Relaxed structures from a DFT study of the fcc Cu(111) / δ-Ni2Si(010) junction

They can include metastable forms and reference structures, such as a clean host or a free molecule. Learned potentials proposed many of the starting structures, and made any amorphous part.

The stack (97 Cu, 84 Ni and 42 Si atoms), relaxed in r2SCAN under constraints:
223
Lattice="8.6642 0 0 -0.0281 12.3708 0 0 0 35" pbc="T T F"
Cu 1.509 0.014 6.5
Cu 5.841 0.014 6.5
Cu 3.672 1.251 6.5
Cu 8.004 1.251 6.5
Cu 1.504 2.488 6.5
Cu 5.836 2.488 6.5
Cu 3.667 3.725 6.5
Cu 7.999 3.725 6.5
Cu 1.498 4.962 6.5
Cu 5.83 4.962 6.5
Cu 3.661 6.2 6.5
Cu 7.993 6.2 6.5
Cu 1.492 7.437 6.5
Cu 5.824 7.437 6.5
Cu 3.656 8.674 6.5
Cu 7.988 8.674 6.5
Cu 1.487 9.911 6.5
Cu 5.819 9.911 6.5
Cu 3.65 11.148 6.5
Cu 7.982 11.148 6.5
Cu 2.94 0.011 8.588
Cu 7.272 0.011 8.588
Cu 0.771 1.248 8.588
Cu 5.103 1.248 8.588
Cu 2.935 2.485 8.588
Cu 7.267 2.485 8.588
Cu 0.766 3.723 8.588
Cu 5.098 3.723 8.588
Cu 2.929 4.96 8.588
Cu 7.261 4.96 8.588
Cu 0.76 6.197 8.588
Cu 5.092 6.197 8.588
Cu 2.923 7.434 8.588
Cu 7.255 7.434 8.588
Cu 0.754 8.671 8.588
Cu 5.087 8.671 8.588
Cu 2.918 9.908 8.588
Cu 7.25 9.908 8.588
Cu 0.749 11.145 8.588
Cu 5.081 11.145 8.588
Cu 0.024 2.48 10.642
Cu 4.378 2.492 10.63
Cu 2.197 3.729 10.632
Cu 6.527 3.746 10.646
Cu 4.384 0.019 10.659
Cu 2.2 1.243 10.65
Cu 6.551 1.251 10.655
Cu 0.034 4.951 10.659
Cu 4.35 4.982 10.653
Cu 2.186 6.199 10.681
Cu 6.527 6.218 10.681
Cu 0.03 7.425 10.667
Cu 4.36 7.438 10.704
Cu 2.189 8.664 10.653
Cu 6.514 8.676 10.698
Cu 0.009 9.905 10.684
Cu 4.361 9.919 10.663
Cu 2.192 11.142 10.664
Cu 6.533 11.158 10.7
Cu 0.027 12.361 10.697
Cu 3.629 1.307 12.704
Cu 1.436 2.511 12.669
Cu 5.835 2.509 12.698
Cu 3.644 3.71 12.673
Cu 7.923 3.68 12.74
Cu 5.737 4.993 12.723
Cu 7.974 6.107 12.741
Cu 3.639 8.72 12.735
Cu 1.453 9.886 12.705
Cu 1.528 0.011 12.799
Cu 5.799 0.083 12.769
Cu 8.017 1.196 12.751
Cu 1.461 4.915 12.77
Cu 3.562 6.206 12.81
Cu 1.46 7.433 12.787
Cu 7.969 8.6 12.751
Cu 5.799 9.959 12.771
Cu 3.639 11.172 12.761
Cu 5.783 7.466 12.878
Cu 7.971 11.1 12.951
Cu 4.044 0.221 14.812
Cu 2.101 1.667 14.772
Cu 4.635 2.614 14.768
Cu 4.889 6.125 14.817
Cu 7.367 6.984 14.844
Cu 7.04 9.407 14.815
Cu 2.105 10.908 14.779
Cu 0.218 0.072 14.909
Cu 7.074 1.908 14.867
Cu 0.468 3.604 14.856
Cu 3.013 4.426 14.861
Cu 6.774 4.555 14.857
Cu 1.111 6.115 14.889
Cu 3.039 7.777 14.867
Cu 0.732 8.796 14.884
Cu 4.458 9.939 14.883
Cu 6.348 11.728 14.978
Si 4.693 8.228 16.6
Ni 5.459 1.276 16.734
Ni 0.454 1.903 16.729
Ni 5.018 4.084 16.733
Ni 2.677 9.575 16.745
Ni 0.159 10.587 16.71
Si 7.525 0.231 16.793
Ni 3.091 2.417 16.818
Si 7.291 3.34 16.758
Si 1.699 4.32 16.773
Ni 8.332 5.409 16.759
Ni 3.285 6.037 16.757
Si 1.51 7.555 16.768
Si 4.37 11.548 16.802
Ni 2.146 12.332 16.768
Ni 6.036 6.394 16.875
Ni 7.922 8.167 16.884
Ni 6.083 10.056 16.874
Si 1.823 1.617 18.534
Si 4.828 2.617 18.498
Ni 3.347 7.797 18.55
Si 7.594 9.875 18.541
Si 1.927 10.846 18.498
Ni 3.85 0.514 18.593
Ni 7.163 1.936 18.572
Ni 0.454 3.645 18.6
Ni 3.078 4.156 18.597
Ni 6.688 4.555 18.603
Si 4.69 5.754 18.552
Ni 1.348 6.107 18.576
Si 7.667 6.658 18.57
Ni 5.936 8.217 18.595
Ni 0.962 8.786 18.599
Ni 6.218 11.893 18.599
Ni 0.188 12.348 18.584
Ni 4.251 10.203 18.661
Si 7.495 0.24 20.392
Ni 5.486 1.407 20.374
Ni 0.472 1.855 20.382
Ni 3.054 2.343 20.378
Si 7.391 3.365 20.402
Ni 5.028 4.007 20.395
Si 1.707 4.376 20.394
Ni 8.352 5.475 20.396
Ni 3.346 6.007 20.387
Ni 5.944 6.443 20.397
Si 1.627 7.53 20.387
Ni 7.94 8.114 20.379
Si 4.571 8.469 20.393
Ni 2.568 9.634 20.391
Ni 6.225 10.096 20.385
Ni 0.152 10.578 20.393
Si 4.515 11.664 20.401
Ni 2.149 12.247 20.378
Ni 3.837 0.488 22.21
Si 1.827 1.615 22.204
Ni 7.147 1.962 22.216
Si 4.798 2.586 22.209
Ni 0.474 3.633 22.208
Ni 3.07 4.112 22.209
Ni 6.709 4.599 22.211
Si 4.701 5.735 22.212
Ni 1.358 6.098 22.205
Si 7.677 6.704 22.208
Ni 3.349 7.763 22.216
Ni 5.95 8.231 22.207
Ni 0.927 8.732 22.21
Si 7.581 9.855 22.207
Ni 4.239 10.22 22.205
Si 1.893 10.834 22.209
Ni 6.234 11.88 22.206
Ni 0.171 12.358 22.209
Si 7.496 0.235 24.031
Ni 5.488 1.374 24.031
Ni 0.463 1.868 24.031
Ni 3.065 2.331 24.031
Si 7.397 3.393 24.031
Ni 5.045 4.006 24.031
Si 1.711 4.359 24.031
Ni 8.367 5.498 24.031
Ni 3.342 5.991 24.031
Ni 5.943 6.454 24.031
Si 1.611 7.517 24.031
Ni 7.924 8.13 24.031
Si 4.589 8.482 24.031
Ni 2.581 9.621 24.031
Ni 6.221 10.115 24.031
Ni 0.158 10.578 24.031
Si 4.49 11.64 24.031
Ni 2.139 12.253 24.031
Ni 3.834 0.48 25.852
Si 1.826 1.619 25.852
Ni 7.155 1.971 25.852
Si 4.804 2.584 25.852
Ni 0.472 3.647 25.852
Ni 3.073 4.11 25.852
Ni 6.713 4.604 25.852
Si 4.704 5.742 25.852
Ni 1.37 6.095 25.852
Si 7.683 6.708 25.852
Ni 3.35 7.771 25.852
Ni 5.952 8.233 25.852
Ni 0.927 8.727 25.852
Si 7.583 9.866 25.852
Ni 4.248 10.219 25.852
Si 1.897 10.832 25.852
Ni 6.229 11.894 25.852
Ni 0.167 12.357 25.852
Si 7.496 0.235 27.674
Ni 5.488 1.374 27.674
Ni 0.463 1.868 27.674
Ni 3.065 2.331 27.674
Si 7.397 3.393 27.674
Ni 5.045 4.006 27.674
Si 1.711 4.359 27.674
Ni 8.367 5.498 27.674
Ni 3.342 5.991 27.674
Ni 5.943 6.454 27.674
Si 1.611 7.517 27.674
Ni 7.924 8.13 27.674
Si 4.589 8.482 27.674
Ni 2.581 9.621 27.674
Ni 6.221 10.115 27.674
Ni 0.158 10.578 27.674
Si 4.49 11.64 27.674
Ni 2.139 12.253 27.674

The stack (98 Cu, 84 Ni and 42 Si atoms), relaxed in r2SCAN under constraints:
224
Lattice="8.6642 0 0 -0.0281 12.3708 0 0 0 35" pbc="T T F"
Cu 1.509 0.014 6.5
Cu 5.841 0.014 6.5
Cu 3.672 1.251 6.5
Cu 8.004 1.251 6.5
Cu 1.504 2.488 6.5
Cu 5.836 2.488 6.5
Cu 3.667 3.725 6.5
Cu 7.999 3.725 6.5
Cu 1.498 4.962 6.5
Cu 5.83 4.962 6.5
Cu 3.661 6.2 6.5
Cu 7.993 6.2 6.5
Cu 1.492 7.437 6.5
Cu 5.824 7.437 6.5
Cu 3.656 8.674 6.5
Cu 7.988 8.674 6.5
Cu 1.487 9.911 6.5
Cu 5.819 9.911 6.5
Cu 3.65 11.148 6.5
Cu 7.982 11.148 6.5
Cu 2.94 0.011 8.588
Cu 7.272 0.011 8.588
Cu 0.771 1.248 8.588
Cu 5.103 1.248 8.588
Cu 2.935 2.485 8.588
Cu 7.267 2.485 8.588
Cu 0.766 3.723 8.588
Cu 5.098 3.723 8.588
Cu 2.929 4.96 8.588
Cu 7.261 4.96 8.588
Cu 0.76 6.197 8.588
Cu 5.092 6.197 8.588
Cu 2.923 7.434 8.588
Cu 7.255 7.434 8.588
Cu 0.754 8.671 8.588
Cu 5.087 8.671 8.588
Cu 2.918 9.908 8.588
Cu 7.25 9.908 8.588
Cu 0.749 11.145 8.588
Cu 5.081 11.145 8.588
Cu 0.023 4.96 10.647
Cu 4.362 4.969 10.636
Cu 2.18 6.212 10.648
Cu 6.522 6.203 10.633
Cu 4.346 7.448 10.649
Cu 0.049 0.002 10.679
Cu 4.381 0.008 10.691
Cu 2.216 1.244 10.668
Cu 6.536 1.241 10.688
Cu 0.048 2.475 10.658
Cu 4.376 2.489 10.677
Cu 2.203 3.733 10.653
Cu 6.534 3.706 10.655
Cu 0.019 7.44 10.663
Cu 2.181 8.682 10.669
Cu 6.518 8.673 10.668
Cu 0.017 9.913 10.695
Cu 4.351 9.914 10.673
Cu 2.195 11.141 10.688
Cu 6.519 11.149 10.706
Cu 7.993 1.24 12.749
Cu 1.522 2.521 12.724
Cu 7.979 3.705 12.715
Cu 3.669 3.762 12.734
Cu 5.804 4.941 12.672
Cu 1.428 4.988 12.715
Cu 3.605 6.202 12.696
Cu 7.926 6.2 12.724
Cu 5.746 7.408 12.726
Cu 1.51 0.001 12.763
Cu 5.815 0.001 12.83
Cu 3.675 1.265 12.765
Cu 5.806 2.488 12.809
Cu 1.426 7.452 12.759
Cu 3.589 8.681 12.753
Cu 7.917 8.665 12.771
Cu 1.433 9.915 12.8
Cu 5.787 9.874 12.768
Cu 3.643 11.128 12.819
Cu 7.944 11.125 12.83
Cu 0.873 1.331 14.733
Cu 7.191 4.885 14.738
Cu 2.76 4.986 14.737
Cu 7.273 2.521 14.824
Cu 3.064 2.605 14.811
Cu 0.737 3.765 14.843
Cu 4.991 5.896 14.773
Cu 0.605 6.269 14.846
Cu 2.885 7.375 14.796
Cu 7.047 7.406 14.8
Cu 4.963 8.597 14.807
Cu 0.604 8.683 14.847
Cu 3.092 0.056 14.859
Cu 7.307 0.051 14.853
Cu 2.81 9.908 14.942
Cu 5.255 10.989 14.907
Cu 0.718 11.222 14.92
Cu 5.196 1.294 14.969
Ni 5.298 3.333 16.661
Si 6.41 8.948 16.722
Si 0.426 0.528 16.831
Si 3.685 1.611 16.839
Ni 1.574 2.556 16.848
Si 3.729 5.009 16.808
Si 6.632 5.864 16.765
Ni 4.625 7.133 16.83
Ni 6.919 1.366 16.94
Ni 7.919 3.822 16.877
Ni 1.427 5.372 16.935
Ni 8.274 7.512 16.883
Ni 4.153 9.68 16.93
Si 0.799 9.862 16.861
Ni 7.41 11.026 16.855
Ni 2.151 7.983 16.957
Ni 2.331 11.564 16.956
Ni 4.982 12.091 16.985
Si 6.644 3.095 18.579
Ni 3.312 3.48 18.55
Si 0.94 3.946 18.593
Ni 5.379 5.111 18.583
Ni 7.959 5.579 18.648
Ni 2.43 0.984 18.717
Ni 5.028 1.505 18.705
Ni 8.635 1.873 18.682
Ni 3.011 6.141 18.679
Si 0.947 7.14 18.662
Ni 6.288 7.553 18.656
Si 3.911 8.235 18.665
Ni 8.204 9.24 18.698
Ni 2.137 9.705 18.736
Ni 5.817 10.159 18.68
Si 3.771 11.29 18.692
Ni 0.419 11.644 18.74
Si 6.712 12.276 18.667
Ni 7.917 3.779 20.449
Si 3.616 4.854 20.441
Ni 1.275 5.43 20.435
Si 0.711 0.733 20.502
Ni 7.002 1.34 20.503
Si 3.682 1.747 20.487
Ni 1.67 2.835 20.451
Ni 5.338 3.353 20.452
Si 6.574 5.809 20.455
Ni 4.592 6.978 20.478
Ni 8.224 7.429 20.475
Ni 2.155 7.903 20.507
Si 6.476 8.946 20.489
Ni 4.13 9.605 20.512
Si 0.763 9.927 20.512
Ni 7.407 11.066 20.5
Ni 2.398 11.563 20.507
Ni 4.993 12.059 20.495
Ni 2.451 0.981 22.3
Ni 5.052 1.463 22.304
Ni 0.025 1.948 22.307
Si 6.685 3.088 22.292
Ni 3.338 3.441 22.283
Si 1.002 4.042 22.287
Ni 5.337 5.099 22.291
Ni 7.928 5.55 22.289
Ni 2.915 6.05 22.287
Si 0.901 7.166 22.301
Ni 6.232 7.54 22.309
Si 3.877 8.155 22.307
Ni 8.211 9.203 22.312
Ni 2.152 9.69 22.311
Ni 5.79 10.18 22.309
Si 3.778 11.322 22.31
Ni 0.424 11.672 22.307
Si 6.736 12.288 22.308
Si 0.713 0.727 24.123
Ni 7.026 1.34 24.123
Si 3.692 1.692 24.123
Ni 1.683 2.831 24.123
Ni 5.323 3.325 24.123
Ni 7.924 3.788 24.123
Si 3.592 4.85 24.123
Ni 1.241 5.463 24.123
Si 6.57 5.816 24.123
Ni 4.562 6.955 24.123
Ni 8.201 7.448 24.123
Ni 2.139 7.911 24.123
Si 6.471 8.974 24.123
Ni 4.119 9.587 24.123
Si 0.785 9.94 24.123
Ni 7.441 11.078 24.123
Ni 2.416 11.572 24.123
Ni 5.017 12.035 24.123
Ni 2.453 0.981 25.944
Ni 5.054 1.444 25.944
Ni 0.029 1.937 25.944
Si 6.685 3.076 25.944
Ni 3.351 3.429 25.944
Si 0.999 4.042 25.944
Ni 5.331 5.104 25.944
Ni 7.933 5.567 25.944
Ni 2.908 6.061 25.944
Si 0.9 7.199 25.944
Ni 6.229 7.552 25.944
Si 3.878 8.165 25.944
Ni 8.21 9.228 25.944
Ni 2.147 9.691 25.944
Ni 5.787 10.184 25.944
Si 3.778 11.323 25.944
Ni 0.444 11.676 25.944
Si 6.757 12.289 25.944
Si 0.713 0.727 27.766
Ni 7.026 1.34 27.766
Si 3.692 1.692 27.766
Ni 1.683 2.831 27.766
Ni 5.323 3.325 27.766
Ni 7.924 3.788 27.766
Si 3.592 4.85 27.766
Ni 1.241 5.463 27.766
Si 6.57 5.816 27.766
Ni 4.562 6.955 27.766
Ni 8.201 7.448 27.766
Ni 2.139 7.911 27.766
Si 6.471 8.974 27.766
Ni 4.119 9.587 27.766
Si 0.785 9.94 27.766
Ni 7.441 11.078 27.766
Ni 2.416 11.572 27.766
Ni 5.017 12.035 27.766

One of the parted halves (100 Cu atoms), relaxed in r2SCAN with the first 40 atoms held:
100
Lattice="8.6642 0 0 -0.0281 12.3708 0 0 0 35" pbc="T T F"
Cu 1.509 0.014 6.5
Cu 5.841 0.014 6.5
Cu 3.672 1.251 6.5
Cu 8.004 1.251 6.5
Cu 1.504 2.488 6.5
Cu 5.836 2.488 6.5
Cu 3.667 3.725 6.5
Cu 7.999 3.725 6.5
Cu 1.498 4.962 6.5
Cu 5.83 4.962 6.5
Cu 3.661 6.2 6.5
Cu 7.993 6.2 6.5
Cu 1.492 7.437 6.5
Cu 5.824 7.437 6.5
Cu 3.656 8.674 6.5
Cu 7.988 8.674 6.5
Cu 1.487 9.911 6.5
Cu 5.819 9.911 6.5
Cu 3.65 11.148 6.5
Cu 7.982 11.148 6.5
Cu 2.94 0.011 8.588
Cu 7.272 0.011 8.588
Cu 0.771 1.248 8.588
Cu 5.103 1.248 8.588
Cu 2.935 2.485 8.588
Cu 7.267 2.485 8.588
Cu 0.766 3.723 8.588
Cu 5.098 3.723 8.588
Cu 2.929 4.96 8.588
Cu 7.261 4.96 8.588
Cu 0.76 6.197 8.588
Cu 5.092 6.197 8.588
Cu 2.923 7.434 8.588
Cu 7.255 7.434 8.588
Cu 0.754 8.671 8.588
Cu 5.087 8.671 8.588
Cu 2.918 9.908 8.588
Cu 7.25 9.908 8.588
Cu 0.749 11.145 8.588
Cu 5.081 11.145 8.588
Cu 0.04 0.008 10.671
Cu 4.372 0.009 10.672
Cu 2.203 1.246 10.671
Cu 6.535 1.246 10.671
Cu 0.035 2.483 10.671
Cu 4.366 2.483 10.672
Cu 2.197 3.72 10.671
Cu 6.529 3.72 10.671
Cu 0.028 4.957 10.671
Cu 4.36 4.957 10.671
Cu 2.191 6.194 10.672
Cu 6.523 6.194 10.671
Cu 0.022 7.431 10.671
Cu 4.354 7.431 10.672
Cu 2.185 8.668 10.671
Cu 6.517 8.668 10.671
Cu 0.016 9.905 10.671
Cu 4.349 9.905 10.671
Cu 2.18 11.142 10.671
Cu 6.512 11.143 10.671
Cu 1.472 0.005 12.754
Cu 5.804 0.006 12.754
Cu 3.636 1.243 12.755
Cu 7.968 1.242 12.754
Cu 1.467 2.479 12.755
Cu 5.799 2.48 12.755
Cu 3.63 3.717 12.756
Cu 7.962 3.716 12.755
Cu 1.46 4.953 12.756
Cu 5.793 4.954 12.754
Cu 3.623 6.19 12.755
Cu 7.955 6.191 12.754
Cu 1.454 7.427 12.754
Cu 5.786 7.428 12.755
Cu 3.617 8.665 12.755
Cu 7.949 8.664 12.755
Cu 1.449 9.901 12.754
Cu 5.781 9.902 12.755
Cu 3.612 11.139 12.755
Cu 7.944 11.139 12.754
Cu 0.731 1.232 14.826
Cu 5.063 1.232 14.827
Cu 2.894 2.469 14.828
Cu 7.227 2.469 14.827
Cu 0.725 3.706 14.828
Cu 5.057 3.706 14.826
Cu 2.888 4.943 14.829
Cu 7.221 4.944 14.826
Cu 0.72 6.18 14.827
Cu 5.051 6.18 14.827
Cu 2.882 7.417 14.826
Cu 7.214 7.417 14.827
Cu 0.713 8.654 14.826
Cu 5.045 8.655 14.827
Cu 2.877 9.891 14.826
Cu 7.209 9.892 14.826
Cu 0.708 11.129 14.824
Cu 5.041 11.129 14.827
Cu 2.872 12.366 14.826
Cu 7.204 12.366 14.826

One of the parted halves (84 Ni and 42 Si atoms), relaxed in r2SCAN with the first 54 atoms held:
126
Lattice="8.6642 0 0 -0.0281 12.3708 0 0 0 35" pbc="T T F"
Si 0.749 0.667 24.202
Ni 7.062 1.28 24.202
Si 3.727 1.633 24.202
Ni 1.719 2.772 24.202
Ni 5.358 3.265 24.202
Ni 7.96 3.728 24.202
Si 3.627 4.791 24.202
Ni 1.276 5.404 24.202
Si 6.606 5.757 24.202
Ni 4.597 6.895 24.202
Ni 8.237 7.389 24.202
Ni 2.174 7.852 24.202
Si 6.506 8.914 24.202
Ni 4.155 9.527 24.202
Si 0.82 9.88 24.202
Ni 7.476 11.019 24.202
Ni 2.451 11.512 24.202
Ni 5.053 11.975 24.202
Ni 2.488 0.921 26.024
Ni 5.09 1.384 26.024
Ni 0.065 1.878 26.024
Si 6.721 3.016 26.024
Ni 3.386 3.369 26.024
Si 1.035 3.982 26.024
Ni 5.367 5.045 26.024
Ni 7.968 5.508 26.024
Ni 2.944 6.001 26.024
Si 0.935 7.14 26.024
Ni 6.265 7.493 26.024
Si 3.914 8.106 26.024
Ni 8.246 9.168 26.024
Ni 2.183 9.631 26.024
Ni 5.822 10.125 26.024
Si 3.814 11.263 26.024
Ni 0.479 11.616 26.024
Si 6.792 12.229 26.024
Si 0.749 0.667 27.845
Ni 7.062 1.28 27.845
Si 3.727 1.633 27.845
Ni 1.719 2.772 27.845
Ni 5.358 3.265 27.845
Ni 7.96 3.728 27.845
Si 3.627 4.791 27.845
Ni 1.276 5.404 27.845
Si 6.606 5.757 27.845
Ni 4.597 6.895 27.845
Ni 8.237 7.389 27.845
Ni 2.174 7.852 27.845
Si 6.506 8.914 27.845
Ni 4.155 9.527 27.845
Si 0.82 9.88 27.845
Ni 7.476 11.019 27.845
Ni 2.451 11.512 27.845
Ni 5.053 11.975 27.845
Si 0.485 0.697 16.887
Si 3.853 1.372 16.866
Si 3.365 4.823 16.887
Si 6.732 5.496 16.866
Si 6.24 8.943 16.886
Si 0.946 9.615 16.866
Ni 6.953 1.334 17.025
Ni 1.875 2.613 16.971
Ni 5.155 3.336 16.968
Ni 8.047 3.634 17.021
Ni 1.168 5.457 17.024
Ni 4.756 6.739 16.971
Ni 8.034 7.461 16.968
Ni 2.264 7.756 17.021
Ni 4.045 9.58 17.024
Ni 7.633 10.856 16.972
Ni 2.246 11.581 16.969
Ni 5.14 11.881 17.022
Si 6.678 3.044 18.681
Si 1.077 3.958 18.681
Si 0.893 7.168 18.681
Si 3.956 8.082 18.681
Si 3.771 11.291 18.68
Si 6.834 12.204 18.68
Ni 2.469 0.945 18.772
Ni 5.091 1.387 18.779
Ni 0.071 1.891 18.779
Ni 3.415 3.359 18.786
Ni 5.348 5.07 18.771
Ni 7.97 5.511 18.779
Ni 2.95 6.014 18.78
Ni 6.294 7.483 18.787
Ni 8.226 9.192 18.774
Ni 2.183 9.634 18.78
Ni 5.828 10.137 18.779
Ni 0.507 11.607 18.787
Ni 7.053 1.269 20.549
Ni 7.953 3.714 20.549
Ni 1.268 5.392 20.55
Ni 2.167 7.837 20.55
Ni 4.146 9.516 20.55
Ni 5.046 11.961 20.549
Si 0.755 0.666 20.566
Si 3.72 1.635 20.565
Ni 1.713 2.783 20.561
Ni 5.37 3.265 20.56
Si 3.634 4.79 20.566
Si 6.598 5.758 20.566
Ni 4.592 6.907 20.561
Ni 8.249 7.388 20.56
Si 6.512 8.913 20.567
Si 0.813 9.883 20.566
Ni 7.47 11.03 20.561
Ni 2.463 11.512 20.56
Ni 2.488 0.913 22.384
Ni 5.087 1.38 22.376
Ni 0.062 1.876 22.378
Si 6.722 3.01 22.379
Ni 3.379 3.366 22.383
Si 1.029 3.981 22.379
Ni 5.367 5.036 22.384
Ni 7.966 5.503 22.376
Ni 2.941 5.999 22.378
Si 0.936 7.133 22.379
Ni 6.258 7.49 22.383
Si 3.907 8.105 22.379
Ni 8.245 9.16 22.384
Ni 2.181 9.627 22.376
Ni 5.82 10.123 22.378
Si 3.815 11.257 22.379
Ni 0.472 11.613 22.382
Si 6.786 12.229 22.379
